Relaxed structures from a DFT study of interstitial H near the interface of monoclinic HfO2(001) on amorphous SiO2

They can include metastable forms and reference structures, such as a clean host or a free molecule. Learned potentials proposed many of the starting structures, and made any amorphous part.

A periodic cell (HHf50O178Si39, charge -1), relaxed in r2SCAN:
268
Lattice="11.4649 0 0 0.1224 11.5557 0 0 0 26.6217" pbc="T T T"
O 10.499 1.862 0.112
O 0.532 4.107 0.064
O 2.899 8.664 0.14
O 7.94 8.854 0.116
O 3.459 11.346 0.095
O 1.173 6.758 0.222
O 6.167 4.185 0.288
O 2.791 2.323 0.508
O 9.647 5.337 0.523
O 0.6 9.341 0.544
O 7.471 0.268 0.627
Hf 5.695 11.432 0.682
O 5.449 7.025 0.808
Hf 3.536 6.797 1.014
Hf 10.001 9.047 0.994
Hf 0.789 2.261 1.232
Hf 7.764 4.523 1.242
Hf 9.135 0.817 1.418
Hf 4.741 3.214 1.374
Hf 0.137 5.612 1.597
Hf 2.422 10.132 1.583
Hf 6.823 8.024 1.695
O 1.208 0.349 1.788
O 8.314 2.715 1.795
O 3.617 4.9 1.756
O 5.846 9.762 1.887
O 10.637 7.386 2.007
O 5.484 1.472 2.342
O 10.142 10.719 2.412
O 0.923 3.802 2.548
O 7.756 6.198 2.462
O 3.303 8.387 2.606
O 10.822 1.777 2.738
O 8.62 8.705 2.734
O 6.299 4.054 2.808
O 1.708 6.308 2.808
O 3.864 10.997 2.803
O 3.561 2.877 3.238
O 10.344 5.156 3.237
O 8.159 0.597 3.3
O 1.254 9.771 3.288
O 5.914 7.628 3.523
Hf 0.217 0.036 3.672
Hf 7.147 2.333 3.686
Hf 2.634 4.644 3.708
Hf 9.505 7.009 3.727
Hf 4.845 9.387 3.78
Hf 3.978 1.085 4.048
Hf 8.673 10.336 4.122
Hf 10.872 3.384 4.162
Hf 6.33 5.72 4.176
Hf 1.787 7.966 4.157
O 1.943 0.807 4.424
O 8.859 3.095 4.472
O 4.331 5.444 4.458
O 6.662 10.081 4.457
O 11.238 7.595 4.574
O 5.875 1.35 5.028
O 1.325 3.67 5.099
O 8.232 5.967 5.107
O 10.563 10.586 5.071
O 3.662 8.287 5.187
O 11.152 1.505 5.327
O 6.6 3.812 5.361
O 2.077 6.12 5.403
O 8.964 8.427 5.386
O 4.382 10.759 5.378
O 3.6 2.06 5.916
O 1.373 9.019 5.933
O 10.506 4.412 5.955
O 8.288 11.304 5.953
O 5.972 6.605 6.065
Hf 1.592 1.757 6.305
Hf 8.481 4.088 6.333
Hf 6.286 10.99 6.325
Hf 3.939 6.396 6.383
Hf 10.861 8.665 6.368
Hf 9.912 0.454 6.734
Hf 5.329 2.77 6.717
Hf 0.783 5.105 6.784
Hf 7.711 7.388 6.804
Hf 3.106 9.696 6.794
O 8.935 2.246 7.066
O 4.347 4.541 7.098
O 6.713 9.156 7.1
O 2.15 11.486 7.089
O 11.353 6.915 7.236
O 6.213 1.074 7.65
O 1.656 3.386 7.702
O 8.593 5.684 7.743
O 10.898 10.303 7.697
O 4.019 7.984 7.786
O 0.095 1.325 7.915
O 7.017 3.664 7.949
O 2.461 5.955 8.019
O 4.791 10.542 7.98
O 9.369 8.225 8.063
O 2.004 9.325 8.539
O 8.876 0.142 8.559
O 4.29 2.449 8.559
O 11.185 4.786 8.586
O 6.694 7.09 8.677
Hf 7.903 1.921 8.892
Hf 3.331 4.236 8.949
Hf 1.045 11.148 8.944
Hf 5.694 8.854 8.985
Hf 10.268 6.565 9.087
Hf 4.702 0.622 9.342
Hf 0.131 2.936 9.353
Hf 7.144 5.247 9.392
Hf 9.429 9.878 9.423
Hf 2.553 7.583 9.455
O 2.692 0.23 9.721
O 9.602 2.627 9.734
O 7.413 9.591 9.73
O 5.117 4.954 9.758
O 0.571 7.132 9.983
O 6.614 0.879 10.232
O 2.041 3.171 10.283
O 11.32 10.082 10.328
O 8.976 5.518 10.353
O 4.472 7.764 10.397
O 0.374 1.073 10.478
O 7.32 3.373 10.501
O 2.853 5.612 10.595
O 5.135 10.237 10.605
O 9.749 8.004 10.803
O 4.319 1.555 11.126
O 2.206 8.827 11.123
O 11.265 3.998 11.168
O 9.017 10.917 11.157
Hf 2.247 1.32 11.459
O 6.761 6.141 11.476
Hf 9.179 3.693 11.583
Hf 4.778 5.893 11.57
Hf 7.072 10.499 11.643
Hf 0.214 8.286 11.715
Hf 6.202 2.221 11.829
Hf 1.541 4.618 11.98
Hf 3.91 9.376 12.036
Hf 10.534 0.113 12.119
O 5.099 3.92 12.405
Hf 8.429 7.063 12.368
O 7.475 8.773 12.396
O 9.803 2.011 12.516
O 2.857 11.091 12.464
O 1.558 6.854 12.585
O 7.168 0.679 12.818
O 2.583 2.944 12.795
O 0.237 10.011 12.935
O 0.865 0.802 12.969
O 7.73 2.961 13.003
O 9.36 5.076 13.034
O 4.163 7.53 12.958
O 3.338 5.26 13.207
O 10.547 7.179 13.198
O 5.37 10.571 13.158
Si 4.024 3.282 13.488
Si 8.5 1.491 13.617
O 4.869 1.763 13.592
O 0.472 4.804 13.616
Si 2.836 6.76 13.58
Si 1.561 10.868 13.556
O 9.382 0.081 13.733
Si 10.616 5.652 13.911
O 2.369 9.304 13.931
Si 5.097 0.228 14.238
O 8.02 6.897 14.341
O 3.959 3.639 15.025
O 2.548 7.094 15.136
O 3.927 11.508 15.133
O 8.232 1.857 15.248
O 1.453 11.291 15.168
O 6.243 0.297 15.354
Si 1.973 8.602 15.381
H 10.506 10.742 15.363
O 10.45 5.433 15.511
O 0.397 8.58 15.667
Si 8.179 7.435 15.836
O 9.221 8.67 15.853
Si 10.571 9.507 16.098
Si 2.754 11.066 16.112
Si 6.973 1.474 16.187
O 6.741 7.877 16.408
O 5.992 2.764 16.473
Si 4.602 3.594 16.486
O 2.754 9.481 16.495
O 4.739 5.148 16.903
O 8.697 6.401 17.013
Si 10.132 5.671 17.077
O 3.456 2.918 17.397
O 2.734 0.328 17.472
O 4.511 7.733 17.612
O 7.252 0.82 17.659
O 11.343 6.591 17.666
Si 6.014 8.357 17.748
O 10.702 9.858 17.68
O 6.255 9.952 17.815
Si 4.074 6.201 17.94
O 2.471 6.073 18.033
O 10.054 4.423 18.154
Si 2.908 1.706 18.282
Si 7.097 11.088 18.618
O 1.435 2.033 18.831
Si 1.052 6.354 18.755
Si 10.193 10.486 19.063
O 8.57 10.605 19.13
O 6.546 7.768 19.183
O 10.808 0.357 19.3
O 3.993 1.506 19.441
O 4.754 5.813 19.36
Si 10.662 4.286 19.681
O 0.609 5.094 19.677
O 1.191 7.673 19.659
Si 0.341 1.481 19.888
O 6.119 11.385 19.887
Si 6.018 6.524 20.069
O 10.884 2.77 20.188
O 10.729 9.476 20.219
O 7.246 5.507 20.281
O 1.879 10.034 20.477
Si 4.851 0.748 20.564
Si 0.727 8.883 20.59
O 9.693 4.927 20.815
O 1.176 0.919 21.183
O 5.725 1.831 21.37
Si 8.24 5.061 21.475
O 5.444 6.922 21.545
O 3.844 11.534 21.482
Si 2.244 11.193 21.561
O 5.152 4.278 21.985
O 7.676 3.635 22.07
O 0.648 8.413 22.14
Si 6.168 3.054 22.298
Si 5.006 5.774 22.6
O 8.253 6.219 22.638
O 1.791 10.599 23.027
O 3.526 5.915 23.167
Si 0.815 9.338 23.45
O 6.01 2.465 23.811
O 6 5.85 23.877
Si 7.395 6.626 23.971
O 10.841 9.84 23.969
O 7.115 8.188 24.25
O 10.135 0.717 24.335
O 11.229 3.01 24.427
O 1.724 4.673 24.381
O 8.319 10.403 24.495
O 3.515 1.451 24.581
Si 3.222 5.202 24.6
O 1.393 8.429 24.646
O 10.738 5.54 24.761
Si 9.842 10.773 24.811
Si 4.804 2.442 24.87
O 4.16 3.913 24.923
Si 0.338 4.379 25.077
Si 11.094 1.632 25.214
O 8.174 6.048 25.273
Si 7.29 9.429 25.296
O 1.128 1.085 25.673
O 5.964 10.231 25.705
O 3.449 6.221 25.773
Si 9.703 6.252 25.773
Si 2.763 1.112 25.98
O 10.149 7.764 26.004
Si 1.4 8.245 26.239
O 5.236 1.849 26.337
O 9.995 10.785 26.429

A periodic cell (HHf50O178Si39, charge +1), relaxed in HSE06:
268
Lattice="11.4649 0 0 0.1224 11.5557 0 0 0 26.6217" pbc="T T T"
O 10.496 1.838 0.119
O 0.527 4.082 0.061
O 2.894 8.638 0.117
O 7.948 8.834 0.111
O 3.457 11.327 0.102
O 1.183 6.739 0.226
O 6.173 4.144 0.312
O 2.798 2.301 0.516
O 9.638 5.309 0.521
O 0.604 9.313 0.525
O 7.47 0.264 0.625
Hf 5.705 11.409 0.655
O 5.46 7.014 0.786
Hf 3.55 6.778 0.974
Hf 10.011 9.018 0.977
Hf 0.793 2.236 1.221
Hf 7.769 4.492 1.254
Hf 9.135 0.793 1.413
Hf 4.735 3.187 1.371
Hf 0.133 5.59 1.583
Hf 2.418 10.104 1.563
Hf 6.829 8.004 1.679
O 1.207 0.321 1.793
O 8.321 2.691 1.83
O 3.632 4.893 1.776
O 5.857 9.743 1.895
O 10.639 7.359 2.02
O 5.48 1.458 2.357
O 10.138 10.698 2.418
O 0.916 3.783 2.546
O 7.755 6.176 2.471
O 3.296 8.365 2.593
O 10.832 1.752 2.741
O 8.625 8.677 2.735
O 6.315 4.029 2.831
O 1.693 6.275 2.821
O 3.858 10.964 2.81
O 3.551 2.848 3.231
O 10.329 5.119 3.231
O 8.151 0.56 3.297
O 1.25 9.738 3.278
O 5.905 7.592 3.507
Hf 0.22 0.002 3.653
Hf 7.152 2.296 3.683
Hf 2.636 4.617 3.686
Hf 9.504 6.972 3.713
Hf 4.849 9.354 3.754
Hf 3.98 1.057 4.032
Hf 10.867 3.356 4.149
Hf 1.779 7.936 4.131
Hf 8.677 10.307 4.108
Hf 6.328 5.696 4.17
O 1.946 0.786 4.424
O 8.863 3.04 4.519
O 4.332 5.403 4.484
O 6.67 10.033 4.479
O 11.237 7.558 4.585
O 5.872 1.317 5.046
O 1.312 3.639 5.1
O 8.224 5.935 5.123
O 10.555 10.553 5.07
O 3.655 8.248 5.178
O 11.153 1.465 5.329
O 6.61 3.778 5.387
O 2.076 6.082 5.411
O 8.967 8.389 5.395
O 4.394 10.716 5.374
O 3.607 2.045 5.912
O 1.378 8.986 5.923
O 10.508 4.395 5.958
O 8.293 11.304 5.951
O 5.972 6.598 6.066
Hf 1.601 1.743 6.267
Hf 8.491 4.063 6.333
Hf 10.87 8.637 6.343
Hf 6.298 10.962 6.304
Hf 3.945 6.366 6.364
Hf 9.918 0.427 6.72
Hf 5.333 2.743 6.713
Hf 0.782 5.084 6.765
Hf 7.708 7.363 6.795
Hf 3.124 9.654 6.751
O 4.365 4.521 7.124
O 6.734 9.139 7.137
O 2.162 11.449 7.062
O 8.991 2.243 7.153
O 11.337 6.881 7.259
O 6.226 1.047 7.681
O 1.651 3.377 7.701
O 10.895 10.286 7.678
O 8.588 5.672 7.769
O 4.024 7.962 7.791
O 0.12 1.301 7.905
O 7.037 3.631 7.978
O 2.463 5.931 8.024
O 4.8 10.515 7.971
O 9.369 8.21 8.076
O 2.007 9.287 8.511
O 8.868 0.092 8.583
O 4.294 2.417 8.561
O 11.16 4.739 8.61
O 6.696 7.061 8.698
Hf 1.091 11.1 8.849
Hf 7.911 1.877 8.9
Hf 3.341 4.21 8.932
Hf 5.691 8.82 8.975
Hf 10.252 6.534 9.067
Hf 4.722 0.578 9.307
Hf 0.136 2.911 9.312
Hf 7.13 5.215 9.402
Hf 2.541 7.549 9.436
Hf 9.395 9.831 9.412
O 2.716 0.22 9.701
O 5.121 4.917 9.796
O 7.404 9.578 9.784
O 9.637 2.432 9.894
O 0.552 7.12 9.977
O 6.613 0.831 10.283
O 2.016 3.148 10.268
O 11.282 10.126 10.277
O 0.43 1.024 10.416
O 8.991 5.395 10.375
O 4.442 7.742 10.413
O 7.344 3.307 10.516
O 2.856 5.573 10.594
O 5.121 10.205 10.598
O 9.737 7.957 10.793
O 4.332 1.56 11.105
O 2.169 8.834 11.097
O 11.262 3.857 11.223
O 9.039 10.863 11.289
Hf 2.3 1.326 11.417
O 6.757 6.124 11.49
Hf 9.22 3.674 11.57
Hf 4.759 5.894 11.579
Hf 0.194 8.255 11.697
Hf 7.063 10.47 11.664
Hf 10.67 0.15 11.792
Hf 6.152 2.205 11.804
Hf 1.547 4.597 11.985
Hf 3.865 9.37 12.005
O 5.074 3.9 12.416
Hf 8.405 7.042 12.411
O 7.471 8.758 12.433
O 1.531 6.826 12.522
O 2.831 11.102 12.453
O 9.668 1.683 12.834
O 2.588 2.933 12.786
O 0.16 10.107 12.8
O 7.227 0.696 12.909
O 0.822 0.839 12.889
O 7.659 3.098 13.018
O 9.395 5.026 13.047
O 4.093 7.556 12.98
O 5.382 10.597 13.116
O 3.313 5.274 13.221
O 10.537 7.16 13.194
Si 4.014 3.263 13.507
Si 1.502 10.897 13.496
O 4.846 1.731 13.588
O 0.487 4.807 13.617
Si 2.767 6.767 13.575
Si 8.267 1.739 13.672
Si 10.628 5.643 13.928
O 2.203 9.322 13.88
Si 5.045 0.195 14.243
O 8.025 6.865 14.363
O 3.945 3.601 15.039
O 2.341 7.131 15.092
O 10.16 11 15.051
O 1.393 11.371 15.098
O 3.869 11.363 15.067
H 10.698 0.117 15.246
O 8.189 1.778 15.289
Si 1.772 8.64 15.327
O 6.158 0.299 15.388
O 10.462 5.434 15.521
O 0.183 8.74 15.532
Si 8.141 7.477 15.838
O 9.029 8.831 15.757
Si 10.368 9.664 15.97
Si 2.67 11.063 16.07
Si 6.893 1.437 16.259
O 6.686 7.818 16.416
O 5.986 2.772 16.477
Si 4.588 3.605 16.506
O 2.551 9.488 16.461
O 4.737 5.163 16.868
O 8.792 6.546 17.014
Si 10.18 5.735 17.087
O 2.707 0.368 17.38
O 3.469 2.927 17.435
O 10.584 10.124 17.493
O 11.42 6.628 17.644
O 4.479 7.738 17.63
O 7.202 0.792 17.701
Si 5.992 8.333 17.766
O 6.266 9.921 17.82
Si 4.082 6.19 17.943
O 2.49 6.019 18.029
O 10.058 4.493 18.155
Si 2.906 1.69 18.279
Si 7.077 11.045 18.667
O 1.442 2.001 18.842
Si 1.096 6.354 18.766
Si 10.18 10.529 19.001
O 8.563 10.602 19.15
O 6.538 7.742 19.184
O 10.794 0.371 19.334
O 4.782 5.774 19.335
O 4.003 1.407 19.397
Si 10.662 4.314 19.685
O 0.604 5.119 19.685
O 1.292 7.666 19.663
Si 0.339 1.491 19.911
O 6.103 11.319 19.93
O 10.775 9.406 19.999
Si 6.021 6.496 20.072
O 10.89 2.791 20.158
O 7.252 5.488 20.281
Si 0.747 8.885 20.538
O 1.867 10.063 20.467
Si 4.839 0.713 20.578
O 9.691 4.922 20.823
O 1.162 0.932 21.207
O 5.714 1.824 21.334
Si 8.236 5.037 21.481
O 5.426 6.896 21.532
O 3.823 11.541 21.507
Si 2.226 11.199 21.577
O 5.161 4.258 21.984
O 7.674 3.607 22.061
O 0.579 8.45 22.089
Si 6.167 3.027 22.284
Si 5.001 5.752 22.595
O 8.243 6.192 22.639
O 1.768 10.582 23.026
O 3.517 5.875 23.154
Si 0.787 9.322 23.43
O 5.997 2.419 23.789
O 5.987 5.851 23.872
Si 7.39 6.607 23.966
O 10.824 9.817 23.977
O 7.128 8.17 24.245
O 10.141 0.695 24.344
O 11.219 2.985 24.429
O 1.722 4.631 24.378
O 8.311 10.395 24.499
O 3.508 1.42 24.582
Si 3.22 5.158 24.581
O 1.37 8.4 24.618
O 10.739 5.513 24.763
Si 9.833 10.757 24.812
Si 4.8 2.407 24.855
O 4.163 3.877 24.914
Si 0.335 4.351 25.071
Si 11.091 1.614 25.219
O 8.17 6.027 25.266
Si 7.295 9.405 25.288
O 1.129 1.09 25.702
O 5.967 10.195 25.709
O 3.445 6.171 25.759
Si 9.695 6.218 25.766
Si 2.769 1.095 25.986
O 10.152 7.722 26.02
Si 1.397 8.216 26.212
O 5.225 1.819 26.33
O 9.985 10.762 26.433

A periodic cell (HHf50O178Si39, net moment 1 μB), relaxed in HSE06:
268
Lattice="11.4649 0 0 0.1224 11.5557 0 0 0 26.6217" pbc="T T T"
O 10.505 1.855 0.127
O 0.532 4.102 0.072
O 2.898 8.658 0.131
O 7.95 8.85 0.115
O 3.465 11.346 0.108
O 1.187 6.757 0.235
O 6.178 4.167 0.31
O 2.802 2.321 0.519
O 9.641 5.332 0.523
O 0.607 9.332 0.537
O 7.48 0.273 0.636
Hf 5.713 11.43 0.668
O 5.457 7.031 0.803
Hf 3.547 6.796 0.998
Hf 10.012 9.04 0.99
Hf 0.799 2.256 1.235
Hf 7.77 4.513 1.259
Hf 9.141 0.816 1.429
Hf 4.743 3.209 1.381
Hf 0.137 5.611 1.598
Hf 2.424 10.125 1.58
Hf 6.828 8.025 1.692
O 1.214 0.343 1.8
O 8.321 2.709 1.822
O 3.633 4.907 1.778
O 5.852 9.762 1.894
O 10.64 7.38 2.02
O 5.485 1.474 2.354
O 10.142 10.716 2.423
O 7.756 6.197 2.472
O 0.921 3.802 2.554
O 3.299 8.385 2.603
O 10.836 1.772 2.747
O 8.627 8.699 2.738
O 6.313 4.048 2.826
O 1.703 6.298 2.822
O 3.861 10.986 2.819
O 3.559 2.87 3.239
O 10.342 5.147 3.24
O 8.164 0.588 3.312
O 1.255 9.763 3.287
O 5.912 7.62 3.517
Hf 0.224 0.025 3.67
Hf 7.153 2.322 3.692
Hf 2.64 4.638 3.702
Hf 9.507 6.999 3.725
Hf 4.85 9.378 3.773
Hf 3.98 1.079 4.048
Hf 8.676 10.328 4.125
Hf 10.873 3.378 4.163
Hf 6.331 5.717 4.179
Hf 1.784 7.959 4.151
O 1.947 0.806 4.434
O 8.864 3.087 4.494
O 4.335 5.432 4.478
O 6.667 10.069 4.473
O 11.239 7.589 4.586
O 5.874 1.343 5.043
O 1.321 3.665 5.105
O 8.228 5.962 5.119
O 10.561 10.582 5.08
O 3.658 8.28 5.187
O 11.158 1.494 5.336
O 6.609 3.802 5.378
O 2.083 6.111 5.41
O 8.971 8.416 5.395
O 4.392 10.745 5.384
O 3.607 2.061 5.919
O 1.379 9.013 5.934
O 10.511 4.407 5.963
O 8.295 11.297 5.966
O 5.975 6.61 6.066
Hf 1.601 1.762 6.292
Hf 8.49 4.083 6.335
Hf 6.294 10.987 6.322
Hf 3.947 6.39 6.377
Hf 10.87 8.664 6.362
Hf 9.916 0.452 6.736
Hf 5.333 2.768 6.721
Hf 0.786 5.109 6.779
Hf 7.712 7.386 6.805
Hf 3.117 9.688 6.78
O 8.939 2.238 7.087
O 4.356 4.539 7.115
O 6.719 9.154 7.119
O 2.155 11.478 7.084
O 11.349 6.912 7.25
O 6.217 1.071 7.671
O 1.657 3.394 7.706
O 10.898 10.302 7.703
O 8.593 5.687 7.756
O 4.019 7.986 7.79
O 0.112 1.324 7.918
O 7.031 3.659 7.967
O 2.47 5.953 8.024
O 4.799 10.54 7.984
O 9.372 8.226 8.078
O 2.01 9.321 8.537
O 8.889 0.138 8.589
O 4.297 2.445 8.566
O 11.193 4.787 8.597
O 6.697 7.086 8.685
Hf 7.908 1.916 8.898
Hf 3.339 4.23 8.944
Hf 1.073 11.14 8.902
Hf 5.694 8.846 8.979
Hf 10.264 6.557 9.08
Hf 4.718 0.616 9.338
Hf 0.135 2.945 9.335
Hf 7.147 5.242 9.398
Hf 2.549 7.572 9.447
Hf 9.413 9.866 9.426
O 2.702 0.249 9.715
O 9.612 2.625 9.738
O 5.124 4.951 9.772
O 7.409 9.597 9.751
O 0.566 7.131 9.99
O 6.621 0.874 10.265
O 2.034 3.167 10.285
O 11.307 10.133 10.329
O 8.98 5.498 10.365
O 4.458 7.764 10.401
O 0.39 1.064 10.47
O 7.334 3.361 10.525
O 2.859 5.599 10.6
O 5.131 10.225 10.609
O 9.758 7.996 10.814
O 4.334 1.555 11.131
O 2.19 8.815 11.123
O 11.266 3.953 11.187
O 9.03 10.867 11.227
Hf 2.285 1.328 11.451
O 6.765 6.149 11.484
Hf 9.194 3.685 11.579
Hf 4.783 5.897 11.565
Hf 0.218 8.257 11.72
Hf 7.062 10.486 11.652
Hf 10.632 0.107 11.93
Hf 6.206 2.219 11.851
Hf 1.543 4.608 11.982
Hf 3.892 9.37 12.025
O 9.7 1.883 12.447
O 5.111 3.925 12.414
Hf 8.429 7.062 12.385
O 7.467 8.769 12.419
O 2.824 11.078 12.445
O 1.561 6.826 12.585
O 2.595 2.947 12.793
O 7.213 0.659 12.851
O 0.851 0.805 12.947
O 0.197 10.031 12.897
O 7.735 2.974 13.042
O 9.365 5.065 13.043
O 4.148 7.529 12.958
O 3.345 5.247 13.221
O 10.557 7.164 13.206
O 5.349 10.599 13.153
Si 4.023 3.316 13.498
Si 1.528 10.864 13.535
Si 8.464 1.521 13.623
O 4.874 1.78 13.587
O 0.469 4.788 13.614
Si 2.835 6.749 13.583
O 9.485 0.115 13.829
Si 10.62 5.639 13.923
O 2.317 9.301 13.909
Si 5.039 0.245 14.238
O 8.055 6.913 14.365
H 9.786 11.189 14.655
O 3.953 3.622 15.042
O 2.538 7.108 15.129
O 3.816 11.55 15.057
O 1.352 11.255 15.152
O 8.207 1.785 15.262
O 6.151 0.308 15.387
Si 1.965 8.613 15.369
O 10.475 5.428 15.524
O 0.387 8.575 15.677
Si 8.18 7.416 15.871
O 9.204 8.681 15.935
Si 10.567 9.509 16.065
Si 2.681 11.094 16.079
Si 6.927 1.465 16.21
O 6.743 7.85 16.436
O 6 2.785 16.477
Si 4.603 3.606 16.503
O 2.741 9.511 16.464
O 4.739 5.162 16.894
O 8.723 6.383 17.024
Si 10.162 5.661 17.094
O 2.656 0.38 17.411
O 3.48 2.929 17.435
O 10.724 10.119 17.549
O 4.508 7.738 17.623
O 7.224 0.81 17.667
O 11.36 6.598 17.684
Si 6.015 8.348 17.772
O 6.275 9.938 17.831
Si 4.078 6.202 17.945
O 2.477 6.06 18.029
O 10.094 4.415 18.166
Si 2.912 1.704 18.287
Si 7.108 11.077 18.637
Si 1.075 6.358 18.77
O 1.47 2.049 18.891
Si 10.222 10.555 19.022
O 8.603 10.623 19.102
O 6.542 7.757 19.199
O 10.822 0.4 19.366
O 4.022 1.399 19.39
O 4.759 5.803 19.355
Si 10.681 4.3 19.707
O 0.617 5.119 19.706
O 1.256 7.678 19.66
Si 0.374 1.509 19.949
O 6.161 11.356 19.925
Si 6.012 6.512 20.079
O 10.775 9.446 20.063
O 10.923 2.799 20.238
O 7.237 5.496 20.284
O 1.89 10.055 20.478
Si 4.871 0.719 20.567
Si 0.751 8.894 20.559
O 9.684 4.933 20.812
O 1.206 0.928 21.23
O 5.715 1.846 21.337
Si 8.233 5.053 21.476
O 5.429 6.915 21.544
O 3.865 11.526 21.497
Si 2.267 11.19 21.584
O 5.16 4.277 21.995
O 7.674 3.626 22.067
O 0.604 8.45 22.109
Si 6.167 3.046 22.29
Si 5.005 5.771 22.607
O 8.246 6.213 22.631
O 1.813 10.575 23.035
O 3.523 5.9 23.17
Si 0.812 9.333 23.443
O 6 2.436 23.793
O 5.998 5.867 23.878
Si 7.4 6.629 23.965
O 10.851 9.849 23.976
O 7.132 8.19 24.246
O 10.145 0.717 24.351
O 11.226 3.005 24.439
O 1.73 4.65 24.388
O 8.331 10.402 24.497
O 3.513 1.441 24.588
Si 3.226 5.181 24.597
O 1.381 8.411 24.635
O 10.75 5.535 24.77
Si 9.849 10.774 24.817
Si 4.805 2.427 24.863
O 4.172 3.899 24.916
Si 0.343 4.371 25.084
Si 11.098 1.632 25.229
O 8.185 6.049 25.258
Si 7.304 9.424 25.293
O 1.135 1.102 25.701
O 5.98 10.224 25.706
O 3.45 6.193 25.775
Si 9.706 6.243 25.772
Si 2.774 1.113 25.994
O 10.159 7.748 26.021
Si 1.402 8.236 26.23
O 5.233 1.841 26.335
O 9.997 10.778 26.436
